Relaxed crystal structures

BaPd2Sb (Pnma), relaxed in r2SCAN:
{"group": "Pnma", "cell": {"a": 8.073, "b": 7.059, "c": 6.803}, "sites": [["Ba", "4c", 0.0099, 0.25, 0.1585], ["Pd", "8d", 0.1588, 0.055, 0.5793], ["Sb", "4c", 0.3564, 0.25, 0.84]]}

RaPd2Sb (Pnma), relaxed in r2SCAN:
{"group": "Pnma", "cell": {"a": 8.094, "b": 7.064, "c": 7.042}, "sites": [["Ra", "4c", 0.0023, 0.25, 0.1575], ["Pd", "8d", 0.1573, 0.0558, 0.5771], ["Sb", "4c", 0.3529, 0.25, 0.8415]]}

CaPd2Sb (Pnma), relaxed in r2SCAN:
{"group": "Pnma", "cell": {"a": 7.639, "b": 7.205, "c": 6.124}, "sites": [["Ca", "4c", 0.0234, 0.25, 0.1608], ["Pd", "8d", 0.1751, 0.0512, 0.5738], ["Sb", "4c", 0.3745, 0.25, 0.8383]]}

SrPd2Sb (Pnma), relaxed in r2SCAN:
{"group": "Pnma", "cell": {"a": 7.856, "b": 7.138, "c": 6.435}, "sites": [["Sr", "4c", 0.0191, 0.25, 0.1587], ["Pd", "8d", 0.1673, 0.0532, 0.5767], ["Sb", "4c", 0.366, 0.25, 0.8385]]}

KPd2Sb (Pnma), relaxed in r2SCAN:
{"group": "Pnma", "cell": {"a": 8.041, "b": 7.025, "c": 6.533}, "sites": [["K", "4c", 0.0083, 0.25, 0.1361], ["Pd", "8d", 0.1509, 0.0594, 0.5942], ["Sb", "4c", 0.3571, 0.25, 0.8575]]}
